Relaxed structures from a DFT study of the Pt vacancy at the coherent twin boundary on (111) in Pt (Fm-3m)

They can include metastable forms and reference structures, such as a clean host or a free molecule. Learned potentials proposed many of the starting structures, and made any amorphous part.

A guest at one site (Pt191), relaxed in r2SCAN:
191
Lattice="8.3613 -4.8274 0 0 9.6548 0 0 0 36.4897" pbc="T T T"
Pt 5.574 -3.218 2.251
Pt 1.394 -0.8 2.265
Pt 4.18 -0.8 2.265
Pt 6.968 -0.805 2.25
Pt 0.004 1.608 2.265
Pt 2.787 1.609 2.289
Pt 5.57 1.608 2.265
Pt 1.397 4.02 2.265
Pt 4.177 4.02 2.265
Pt 6.968 4.023 2.25
Pt 0 6.437 2.251
Pt 2.787 6.437 2.25
Pt 2.787 -1.607 4.53
Pt 5.577 -1.609 4.531
Pt 6.97 0.802 4.531
Pt 0.002 3.217 4.53
Pt 5.572 3.217 4.53
Pt 8.358 3.218 4.531
Pt 1.395 5.635 4.531
Pt 4.179 5.635 4.531
Pt 6.966 5.629 4.531
Pt 1.396 0.806 4.575
Pt 4.178 0.806 4.575
Pt 2.787 3.215 4.575
Pt 4.184 -2.386 6.802
Pt 6.99 -2.43 6.802
Pt 5.59 -0.009 6.809
Pt 6.945 2.397 6.802
Pt 0.025 4.816 6.802
Pt 2.787 4.846 6.809
Pt 5.549 4.816 6.802
Pt 8.345 4.818 6.809
Pt 1.391 7.269 6.802
Pt 2.787 0.041 6.872
Pt 1.429 2.393 6.872
Pt 4.145 2.393 6.872
Pt 5.574 -3.218 9.085
Pt 6.979 -0.811 9.085
Pt 1.422 -0.739 9.085
Pt 4.152 -0.739 9.085
Pt 0.071 1.601 9.085
Pt 5.503 1.601 9.085
Pt 1.436 3.965 9.085
Pt 4.138 3.965 9.085
Pt 6.956 4.016 9.085
Pt 0 6.437 9.085
Pt 2.787 6.45 9.085
Pt 2.787 0.041 11.298
Pt 1.429 2.393 11.298
Pt 4.145 2.393 11.298
Pt 4.184 -2.386 11.369
Pt 6.99 -2.43 11.369
Pt 5.59 -0.009 11.361
Pt 6.945 2.397 11.369
Pt 0.025 4.816 11.369
Pt 2.787 4.846 11.361
Pt 5.549 4.816 11.369
Pt 8.345 4.818 11.361
Pt 1.391 7.269 11.369
Pt 2.787 -1.607 13.64
Pt 5.577 -1.609 13.64
Pt 1.396 0.806 13.595
Pt 4.178 0.806 13.595
Pt 6.97 0.802 13.64
Pt 0.002 3.217 13.64
Pt 2.787 3.215 13.595
Pt 5.572 3.217 13.64
Pt 8.358 3.218 13.64
Pt 1.395 5.635 13.64
Pt 4.179 5.635 13.64
Pt 6.966 5.629 13.64
Pt 5.574 -3.218 15.92
Pt 1.394 -0.8 15.906
Pt 4.18 -0.8 15.906
Pt 6.968 -0.805 15.92
Pt 0.004 1.608 15.906
Pt 2.787 1.609 15.881
Pt 5.57 1.608 15.906
Pt 1.397 4.02 15.906
Pt 4.177 4.02 15.906
Pt 6.968 4.023 15.92
Pt 0 6.437 15.92
Pt 2.787 6.437 15.92
Pt 4.181 -2.412 18.197
Pt 6.969 -2.415 18.197
Pt 2.787 0.002 18.18
Pt 5.576 -0.001 18.189
Pt 1.395 2.413 18.18
Pt 4.179 2.413 18.18
Pt 6.966 2.412 18.197
Pt 0.002 4.827 18.197
Pt 2.787 4.829 18.189
Pt 5.572 4.827 18.197
Pt 8.36 4.826 18.189
Pt 1.393 7.243 18.197
Pt 2.787 -1.607 20.471
Pt 5.575 -1.609 20.475
Pt 1.393 0.804 20.462
Pt 4.181 0.804 20.462
Pt 6.968 0.804 20.475
Pt 0.002 3.217 20.471
Pt 2.787 3.218 20.462
Pt 5.573 3.217 20.471
Pt 8.36 3.219 20.475
Pt 1.394 5.633 20.475
Pt 4.18 5.633 20.475
Pt 6.967 5.631 20.475
Pt 1.393 -0.803 22.747
Pt 4.181 -0.803 22.747
Pt 0.001 1.608 22.747
Pt 2.787 1.609 22.742
Pt 5.573 1.608 22.747
Pt 1.395 4.022 22.747
Pt 4.179 4.022 22.747
Pt 5.574 -3.218 22.753
Pt 6.969 -0.805 22.752
Pt 6.966 4.022 22.752
Pt 0 6.437 22.753
Pt 2.787 6.438 22.752
Pt 4.181 -2.413 25.026
Pt 6.969 -2.414 25.026
Pt 0 0 25.024
Pt 2.787 0.001 25.022
Pt 5.574 0 25.024
Pt 1.394 2.413 25.022
Pt 4.18 2.413 25.022
Pt 6.967 2.413 25.026
Pt 0.001 4.827 25.026
Pt 2.787 4.827 25.024
Pt 5.573 4.827 25.026
Pt 1.393 7.242 25.026
Pt 6.968 -4.023 27.33
Pt 2.787 -1.609 27.33
Pt 5.574 -1.609 27.33
Pt 1.393 0.804 27.33
Pt 4.181 0.804 27.33
Pt 6.968 0.805 27.33
Pt 0 3.218 27.33
Pt 2.787 3.218 27.33
Pt 5.574 3.218 27.33
Pt 1.393 5.632 27.33
Pt 4.181 5.632 27.33
Pt 0 8.046 27.33
Pt 4.181 -2.413 29.635
Pt 6.969 -2.414 29.635
Pt 0 0 29.636
Pt 2.787 0.001 29.638
Pt 5.574 0 29.636
Pt 1.394 2.413 29.638
Pt 4.18 2.413 29.638
Pt 6.967 2.413 29.635
Pt 0.001 4.827 29.635
Pt 2.787 4.827 29.636
Pt 5.573 4.827 29.635
Pt 1.393 7.242 29.635
Pt 5.574 -3.218 31.907
Pt 1.393 -0.803 31.913
Pt 4.181 -0.803 31.913
Pt 6.969 -0.805 31.908
Pt 0.001 1.608 31.913
Pt 2.787 1.609 31.918
Pt 5.573 1.608 31.913
Pt 1.395 4.022 31.913
Pt 4.179 4.022 31.913
Pt 6.966 4.022 31.908
Pt 0 6.437 31.907
Pt 2.787 6.438 31.908
Pt 2.787 -1.607 34.189
Pt 5.575 -1.609 34.186
Pt 1.393 0.804 34.199
Pt 4.181 0.804 34.199
Pt 6.968 0.804 34.186
Pt 0.002 3.217 34.189
Pt 2.787 3.218 34.199
Pt 5.573 3.217 34.189
Pt 8.36 3.219 34.186
Pt 1.394 5.633 34.186
Pt 4.18 5.633 34.186
Pt 6.967 5.631 34.186
Pt 4.181 -2.412 36.464
Pt 6.969 -2.415 36.464
Pt 2.787 0.002 36.48
Pt 5.576 -0.001 36.472
Pt 1.395 2.413 36.48
Pt 4.179 2.413 36.48
Pt 6.966 2.412 36.464
Pt 0.002 4.827 36.464
Pt 2.787 4.829 36.472
Pt 5.572 4.827 36.464
Pt 8.36 4.826 36.472
Pt 1.393 7.243 36.464

A guest at one site (Pt191), relaxed in r2SCAN:
191
Lattice="8.3613 -4.8274 0 0 9.6548 0 0 0 36.4897" pbc="T T T"
Pt 0 0 0.009
Pt 5.575 -3.219 2.256
Pt 1.392 -0.804 2.296
Pt 4.183 -0.807 2.258
Pt 6.969 -0.801 2.258
Pt 0 1.607 2.296
Pt 2.786 1.609 2.256
Pt 5.57 1.608 2.258
Pt 1.392 4.027 2.258
Pt 4.178 4.02 2.258
Pt 6.97 4.024 2.296
Pt 0 6.438 2.256
Pt 2.791 6.436 2.258
Pt 2.802 -1.617 4.537
Pt 5.605 -1.624 4.534
Pt 4.152 0.785 4.534
Pt 6.965 0.839 4.534
Pt 0 3.235 4.537
Pt 2.756 3.203 4.534
Pt 5.56 3.21 4.537
Pt 4.209 5.613 4.534
Pt 1.396 5.666 4.534
Pt 7.009 -4.047 4.597
Pt 1.352 0.781 4.597
Pt 0 8.093 4.597
Pt 7.004 -2.471 6.788
Pt 4.186 -2.417 6.781
Pt 2.72 -0.003 6.788
Pt 5.574 0 6.776
Pt 1.357 2.357 6.788
Pt 4.175 2.411 6.781
Pt 6.999 2.473 6.788
Pt 0 4.834 6.781
Pt 2.787 4.827 6.776
Pt 5.642 4.825 6.788
Pt 1.362 7.301 6.788
Pt 1.368 -0.79 9.017
Pt 0 1.58 9.017
Pt 6.993 4.037 9.017
Pt 5.564 -3.212 9.065
Pt 4.161 -0.787 9.06
Pt 6.963 -0.831 9.06
Pt 2.797 1.615 9.065
Pt 5.599 1.618 9.06
Pt 1.398 3.997 9.06
Pt 4.201 4.04 9.06
Pt 0 6.425 9.065
Pt 2.762 6.445 9.06
Pt 0 0 11.332
Pt 4.177 -2.411 11.36
Pt 6.968 -2.419 11.362
Pt 2.782 0.002 11.362
Pt 5.574 0 11.363
Pt 1.393 2.408 11.362
Pt 4.185 2.416 11.36
Pt 6.972 2.417 11.362
Pt 0 4.823 11.36
Pt 2.787 4.827 11.363
Pt 5.579 4.83 11.362
Pt 1.389 7.244 11.362
Pt 6.97 -4.024 13.63
Pt 2.788 -1.61 13.636
Pt 5.574 -1.609 13.64
Pt 1.391 0.803 13.63
Pt 4.18 0.805 13.64
Pt 6.968 0.805 13.64
Pt 0 3.22 13.636
Pt 2.787 3.218 13.64
Pt 5.573 3.218 13.636
Pt 1.393 5.632 13.64
Pt 4.181 5.632 13.64
Pt 0 8.049 13.63
Pt 5.575 -3.219 15.917
Pt 1.393 -0.805 15.911
Pt 4.181 -0.805 15.917
Pt 6.968 -0.804 15.917
Pt 0 1.609 15.911
Pt 2.786 1.609 15.917
Pt 5.573 1.609 15.917
Pt 1.393 4.024 15.917
Pt 4.18 4.022 15.917
Pt 6.968 4.023 15.911
Pt 0 6.437 15.917
Pt 2.788 6.437 15.917
Pt 4.181 -2.414 18.197
Pt 6.968 -2.414 18.194
Pt 0 0 18.192
Pt 2.787 -0.001 18.194
Pt 5.574 0 18.197
Pt 1.393 2.414 18.194
Pt 4.18 2.413 18.197
Pt 6.967 2.414 18.194
Pt 0 4.828 18.197
Pt 2.787 4.827 18.197
Pt 5.574 4.827 18.194
Pt 1.394 7.242 18.194
Pt 6.968 -4.023 20.474
Pt 2.787 -1.609 20.475
Pt 5.575 -1.609 20.476
Pt 1.393 0.804 20.474
Pt 4.18 0.804 20.476
Pt 6.968 0.805 20.476
Pt 0 3.218 20.475
Pt 2.787 3.218 20.476
Pt 5.574 3.218 20.475
Pt 1.394 5.633 20.476
Pt 4.181 5.632 20.476
Pt 0 8.046 20.474
Pt 5.574 -3.218 22.753
Pt 1.393 -0.804 22.753
Pt 4.18 -0.805 22.754
Pt 6.968 -0.805 22.754
Pt 0 1.609 22.753
Pt 2.787 1.609 22.753
Pt 5.574 1.609 22.754
Pt 1.393 4.023 22.754
Pt 4.181 4.023 22.754
Pt 6.968 4.023 22.753
Pt 0 6.437 22.753
Pt 2.787 6.437 22.754
Pt 4.18 -2.414 25.028
Pt 6.968 -2.414 25.029
Pt 0 0 25.03
Pt 2.786 0 25.029
Pt 5.574 0 25.028
Pt 1.393 2.413 25.029
Pt 4.181 2.414 25.028
Pt 6.968 2.414 25.029
Pt 0 4.827 25.028
Pt 2.787 4.827 25.028
Pt 5.575 4.827 25.029
Pt 1.393 7.242 25.029
Pt 6.967 -4.023 27.337
Pt 2.787 -1.609 27.335
Pt 5.574 -1.609 27.332
Pt 1.394 0.805 27.337
Pt 4.181 0.805 27.332
Pt 6.968 0.804 27.332
Pt 0 3.218 27.335
Pt 2.787 3.218 27.332
Pt 5.574 3.218 27.335
Pt 1.394 5.632 27.332
Pt 4.18 5.632 27.332
Pt 0 8.045 27.337
Pt 4.183 -2.415 29.637
Pt 6.969 -2.414 29.641
Pt 0 0 29.646
Pt 2.786 -0.001 29.641
Pt 5.574 0 29.635
Pt 1.392 2.413 29.641
Pt 4.179 2.413 29.637
Pt 6.967 2.415 29.641
Pt 0 4.83 29.637
Pt 2.787 4.827 29.635
Pt 5.575 4.826 29.641
Pt 1.394 7.243 29.641
Pt 5.575 -3.219 31.913
Pt 1.394 -0.805 31.923
Pt 4.181 -0.805 31.911
Pt 6.968 -0.804 31.911
Pt 0 1.61 31.923
Pt 2.786 1.608 31.913
Pt 5.573 1.609 31.911
Pt 1.393 4.024 31.911
Pt 4.18 4.022 31.911
Pt 6.967 4.023 31.923
Pt 0 6.438 31.913
Pt 2.788 6.437 31.911
Pt 6.969 -4.024 34.201
Pt 2.789 -1.61 34.195
Pt 5.576 -1.609 34.188
Pt 1.392 0.804 34.201
Pt 4.179 0.803 34.188
Pt 6.967 0.806 34.188
Pt 0 3.221 34.195
Pt 2.785 3.218 34.188
Pt 5.572 3.217 34.195
Pt 1.394 5.634 34.188
Pt 4.182 5.63 34.188
Pt 0 8.047 34.201
Pt 4.181 -2.414 36.464
Pt 6.971 -2.417 36.476
Pt 2.783 -0.001 36.476
Pt 5.574 0 36.466
Pt 1.391 2.411 36.476
Pt 4.181 2.414 36.464
Pt 6.969 2.418 36.476
Pt 0 4.827 36.464
Pt 2.787 4.827 36.466
Pt 5.578 4.826 36.476
Pt 1.392 7.245 36.476

A guest at one site (Pt191), relaxed in r2SCAN:
191
Lattice="8.3613 -4.8274 0 0 9.6548 0 0 0 36.4897" pbc="T T T"
Pt 0.002 0.001 0.017
Pt 2.785 0.001 0.017
Pt 1.394 2.411 0.017
Pt 1.394 -0.759 2.317
Pt 4.194 -0.812 2.261
Pt 6.996 -0.818 2.262
Pt 0.039 1.587 2.317
Pt 2.748 1.587 2.317
Pt 5.549 1.591 2.262
Pt 8.359 1.64 2.262
Pt 1.394 4.038 2.261
Pt 4.153 4.01 2.262
Pt 6.954 4.015 2.261
Pt 5.6 6.419 2.262
Pt 2.79 6.467 2.262
Pt 7.037 -4.022 4.513
Pt 5.573 -1.609 4.515
Pt 2.752 -1.55 4.513
Pt 4.112 0.805 4.513
Pt 6.968 0.805 4.515
Pt 0.034 3.158 4.513
Pt 2.753 3.158 4.513
Pt 5.575 3.219 4.515
Pt 1.394 5.631 4.515
Pt 4.181 5.632 4.515
Pt 0.035 8.105 4.513
Pt 0.042 0.024 6.704
Pt 2.745 0.024 6.704
Pt 1.394 2.366 6.704
Pt 6.954 -2.406 6.763
Pt 5.547 0.019 6.763
Pt 8.358 -0.033 6.763
Pt 4.194 2.422 6.763
Pt 6.998 2.427 6.763
Pt 2.79 4.795 6.763
Pt 5.601 4.846 6.763
Pt 1.394 7.225 6.763
Pt 4.151 7.255 6.763
Pt 1.394 -0.799 9.028
Pt 0.004 1.607 9.028
Pt 2.783 1.607 9.028
Pt 4.192 -0.811 9.07
Pt 6.974 -0.805 9.068
Pt 5.571 1.604 9.068
Pt 8.359 1.615 9.068
Pt 1.394 4.036 9.07
Pt 4.175 4.022 9.068
Pt 6.956 4.016 9.07
Pt 2.789 6.442 9.068
Pt 5.578 6.432 9.068
Pt 4.185 -2.414 11.373
Pt 6.975 -2.418 11.365
Pt 0.002 0.001 11.351
Pt 2.785 0.001 11.351
Pt 5.577 -0.003 11.373
Pt 1.394 2.412 11.351
Pt 4.173 2.41 11.365
Pt 6.963 2.413 11.373
Pt 0.002 4.831 11.373
Pt 2.786 4.831 11.373
Pt 5.572 4.824 11.373
Pt 1.394 7.249 11.365
Pt 6.969 -4.024 13.64
Pt 2.787 -1.607 13.64
Pt 5.576 -1.61 13.647
Pt 1.394 0.805 13.63
Pt 4.179 0.804 13.64
Pt 6.968 0.805 13.645
Pt 0.002 3.217 13.64
Pt 2.785 3.217 13.64
Pt 5.572 3.217 13.647
Pt 1.394 5.634 13.647
Pt 4.181 5.632 13.645
Pt 0 8.048 13.64
Pt 5.574 -3.218 15.921
Pt 1.394 -0.804 15.917
Pt 4.179 -0.804 15.92
Pt 6.968 -0.805 15.921
Pt 0.001 1.609 15.917
Pt 2.786 1.609 15.917
Pt 5.574 1.609 15.921
Pt 1.394 4.021 15.92
Pt 4.18 4.023 15.921
Pt 6.969 4.024 15.92
Pt 0 6.437 15.921
Pt 2.787 6.437 15.921
Pt 4.181 -2.414 18.2
Pt 6.968 -2.414 18.2
Pt 0 0 18.198
Pt 2.787 0 18.198
Pt 5.574 0 18.2
Pt 1.394 2.413 18.198
Pt 4.18 2.413 18.2
Pt 6.968 2.414 18.2
Pt 0 4.827 18.2
Pt 2.787 4.827 18.2
Pt 5.574 4.827 18.2
Pt 1.394 7.242 18.2
Pt 6.968 -4.023 20.479
Pt 2.787 -1.609 20.479
Pt 5.575 -1.609 20.48
Pt 1.394 0.805 20.478
Pt 4.18 0.804 20.479
Pt 6.968 0.805 20.48
Pt 0 3.218 20.479
Pt 2.787 3.218 20.479
Pt 5.574 3.218 20.48
Pt 1.394 5.632 20.48
Pt 4.181 5.632 20.48
Pt 0 8.046 20.479
Pt 5.575 -3.218 22.757
Pt 1.394 -0.804 22.758
Pt 4.18 -0.804 22.758
Pt 6.968 -0.805 22.757
Pt 0 1.609 22.758
Pt 2.787 1.609 22.758
Pt 5.574 1.609 22.757
Pt 1.394 4.023 22.758
Pt 4.18 4.023 22.757
Pt 6.968 4.023 22.758
Pt 0 6.437 22.757
Pt 2.787 6.437 22.757
Pt 4.18 -2.413 25.032
Pt 6.969 -2.414 25.033
Pt 0.001 0 25.034
Pt 2.787 0 25.034
Pt 5.574 0 25.032
Pt 1.394 2.413 25.034
Pt 4.18 2.413 25.033
Pt 6.968 2.414 25.032
Pt 0 4.827 25.032
Pt 2.787 4.827 25.032
Pt 5.575 4.827 25.032
Pt 1.394 7.242 25.033
Pt 6.968 -4.024 27.339
Pt 2.788 -1.609 27.339
Pt 5.575 -1.61 27.335
Pt 1.394 0.805 27.343
Pt 4.18 0.804 27.339
Pt 6.968 0.805 27.334
Pt 0.001 3.219 27.339
Pt 2.786 3.219 27.339
Pt 5.573 3.218 27.335
Pt 1.394 5.633 27.335
Pt 4.181 5.632 27.334
Pt -0.001 8.046 27.339
Pt 4.181 -2.413 29.64
Pt 6.969 -2.414 29.642
Pt 5.574 -0.001 29.64
Pt 4.18 2.413 29.642
Pt 6.967 2.414 29.64
Pt 0.001 4.828 29.64
Pt 2.786 4.828 29.64
Pt 5.574 4.827 29.64
Pt 1.394 7.242 29.642
Pt 0 0 29.65
Pt 2.787 0 29.65
Pt 1.394 2.414 29.65
Pt 5.575 -3.22 31.914
Pt 1.394 -0.803 31.925
Pt 4.183 -0.806 31.92
Pt 6.97 -0.805 31.914
Pt 0.001 1.608 31.925
Pt 2.786 1.608 31.925
Pt 5.573 1.608 31.914
Pt 1.394 4.025 31.92
Pt 4.179 4.023 31.914
Pt 6.966 4.022 31.92
Pt -0.001 6.438 31.914
Pt 2.788 6.438 31.914
Pt 6.972 -4.024 34.199
Pt 2.786 -1.605 34.199
Pt 5.574 -1.609 34.189
Pt 1.394 0.805 34.22
Pt 4.177 0.803 34.199
Pt 6.968 0.805 34.191
Pt 0.003 3.216 34.199
Pt 2.784 3.216 34.199
Pt 5.574 3.218 34.189
Pt 1.394 5.632 34.189
Pt 4.181 5.632 34.191
Pt 0.001 8.05 34.199
Pt 4.184 -2.414 36.471
Pt 6.967 -2.413 36.468
Pt 5.576 -0.002 36.471
Pt 4.181 2.414 36.468
Pt 6.965 2.413 36.471
Pt 0.001 4.83 36.471
Pt 2.786 4.83 36.471
Pt 5.572 4.825 36.471
Pt 1.394 7.24 36.468

A guest at one site (Pt191), relaxed in r2SCAN:
191
Lattice="8.3613 -4.8274 0 0 9.6548 0 0 0 36.4897" pbc="T T T"
Pt 2.787 0.045 0.042
Pt 1.433 2.391 0.042
Pt 4.142 2.391 0.042
Pt 5.574 -3.218 2.24
Pt 6.967 -0.804 2.239
Pt 1.428 -0.746 2.238
Pt 4.146 -0.746 2.238
Pt 0.068 1.61 2.238
Pt 5.506 1.61 2.238
Pt 1.427 3.963 2.238
Pt 4.147 3.963 2.238
Pt 6.969 4.023 2.239
Pt 0 6.437 2.24
Pt 2.787 6.436 2.239
Pt 1.434 0.828 4.433
Pt 4.14 0.828 4.433
Pt 2.787 3.172 4.433
Pt 6.995 -4.004 4.491
Pt 5.544 -1.595 4.491
Pt 8.347 -1.601 4.491
Pt 6.94 0.824 4.491
Pt 5.589 3.227 4.491
Pt 1.391 5.599 4.491
Pt 4.184 5.599 4.491
Pt 2.787 8.029 4.491
Pt 0.03 8.06 4.491
Pt 2.787 0.002 6.73
Pt 1.395 2.413 6.73
Pt 4.179 2.413 6.73
Pt 6.964 -2.41 6.765
Pt 0.003 0.001 6.768
Pt 5.572 0.001 6.768
Pt 8.356 0.001 6.765
Pt 6.971 2.418 6.765
Pt 2.787 4.824 6.768
Pt 5.579 4.828 6.765
Pt 1.395 7.236 6.765
Pt 4.179 7.236 6.765
Pt 2.787 1.609 9.043
Pt 5.574 -3.218 9.07
Pt 1.394 -0.802 9.063
Pt 4.18 -0.802 9.063
Pt 6.97 -0.806 9.073
Pt 0.003 1.608 9.063
Pt 5.572 1.608 9.063
Pt 1.396 4.021 9.063
Pt 4.179 4.021 9.063
Pt 6.966 4.022 9.073
Pt 0 6.437 9.07
Pt 2.787 6.439 9.073
Pt 4.18 -2.413 11.373
Pt 6.969 -2.414 11.373
Pt 0.001 0 11.373
Pt 2.787 0.002 11.365
Pt 5.574 0 11.373
Pt 1.395 2.413 11.365
Pt 4.179 2.413 11.365
Pt 6.967 2.413 11.373
Pt 0.001 4.827 11.373
Pt 2.787 4.827 11.373
Pt 5.573 4.827 11.373
Pt 1.394 7.242 11.373
Pt 6.969 -4.022 13.647
Pt 2.787 -1.609 13.647
Pt 5.573 -1.609 13.647
Pt 1.395 0.805 13.643
Pt 4.179 0.805 13.643
Pt 6.967 0.805 13.647
Pt 0 3.218 13.647
Pt 2.787 3.217 13.643
Pt 5.574 3.218 13.647
Pt 1.393 5.631 13.647
Pt 4.181 5.631 13.647
Pt 0.001 8.046 13.647
Pt 5.574 -3.218 15.924
Pt 1.394 -0.804 15.924
Pt 4.181 -0.804 15.924
Pt 6.968 -0.805 15.925
Pt 0 1.609 15.924
Pt 2.787 1.609 15.923
Pt 5.574 1.609 15.924
Pt 1.394 4.023 15.924
Pt 4.18 4.023 15.924
Pt 6.968 4.023 15.925
Pt 0 6.437 15.924
Pt 2.787 6.437 15.925
Pt 4.181 -2.413 18.204
Pt 6.968 -2.414 18.204
Pt 0 0 18.203
Pt 2.787 0 18.203
Pt 5.574 0 18.203
Pt 1.394 2.414 18.203
Pt 4.181 2.414 18.203
Pt 6.968 2.413 18.204
Pt 0 4.827 18.204
Pt 2.787 4.827 18.203
Pt 5.574 4.827 18.204
Pt 1.393 7.241 18.204
Pt 6.968 -4.023 20.483
Pt 2.787 -1.609 20.484
Pt 5.574 -1.609 20.483
Pt 1.394 0.805 20.484
Pt 4.18 0.805 20.484
Pt 6.968 0.804 20.483
Pt 0.001 3.218 20.484
Pt 2.787 3.218 20.484
Pt 5.574 3.218 20.484
Pt 1.394 5.632 20.483
Pt 4.18 5.632 20.483
Pt 0 8.046 20.483
Pt 5.574 -3.218 22.761
Pt 1.394 -0.804 22.762
Pt 4.18 -0.804 22.762
Pt 6.968 -0.805 22.761
Pt 0 1.609 22.762
Pt 2.787 1.609 22.764
Pt 5.574 1.609 22.762
Pt 1.394 4.022 22.762
Pt 4.18 4.022 22.762
Pt 6.968 4.023 22.761
Pt 0 6.437 22.761
Pt 2.787 6.436 22.761
Pt 4.18 -2.414 25.035
Pt 6.968 -2.413 25.035
Pt 0.002 0.001 25.037
Pt 2.787 0.001 25.041
Pt 5.572 0.001 25.037
Pt 1.394 2.413 25.041
Pt 4.18 2.413 25.041
Pt 6.968 2.414 25.035
Pt -0.001 4.827 25.035
Pt 2.787 4.825 25.037
Pt 5.575 4.827 25.035
Pt 1.394 7.241 25.035
Pt 6.968 -4.023 27.338
Pt 2.787 -1.609 27.34
Pt 5.574 -1.609 27.338
Pt 6.968 0.804 27.338
Pt 0 3.218 27.34
Pt 5.574 3.218 27.34
Pt 1.394 5.632 27.338
Pt 4.18 5.632 27.338
Pt 0 8.046 27.338
Pt 1.394 0.805 27.351
Pt 4.181 0.805 27.351
Pt 2.787 3.218 27.351
Pt 4.182 -2.411 29.642
Pt 6.969 -2.416 29.642
Pt 5.577 -0.001 29.649
Pt 6.966 2.412 29.642
Pt 0.003 4.827 29.642
Pt 2.787 4.83 29.649
Pt 5.572 4.827 29.642
Pt 8.359 4.826 29.649
Pt 1.393 7.243 29.642
Pt 2.787 0.002 29.655
Pt 1.395 2.413 29.655
Pt 4.179 2.413 29.655
Pt 5.574 -3.218 31.916
Pt 1.394 -0.8 31.925
Pt 4.18 -0.8 31.925
Pt 6.969 -0.805 31.914
Pt 0.004 1.607 31.925
Pt 2.787 1.609 31.948
Pt 5.57 1.607 31.925
Pt 1.397 4.02 31.925
Pt 4.177 4.02 31.925
Pt 6.967 4.022 31.914
Pt 0 6.437 31.916
Pt 2.787 6.438 31.914
Pt 2.787 -1.609 34.193
Pt 5.578 -1.61 34.195
Pt 1.395 0.806 34.232
Pt 4.179 0.806 34.232
Pt 6.97 0.802 34.195
Pt 0 3.218 34.193
Pt 2.787 3.216 34.232
Pt 5.574 3.218 34.193
Pt 8.358 3.217 34.195
Pt 1.395 5.636 34.195
Pt 4.18 5.636 34.195
Pt 6.965 5.629 34.195
Pt 4.184 -2.382 36.474
Pt 6.993 -2.432 36.474
Pt 5.588 -0.008 36.474
Pt 6.942 2.395 36.474
Pt 0.029 4.814 36.474
Pt 2.787 4.844 36.474
Pt 5.546 4.814 36.474
Pt 8.347 4.819 36.474
Pt 1.391 7.272 36.474
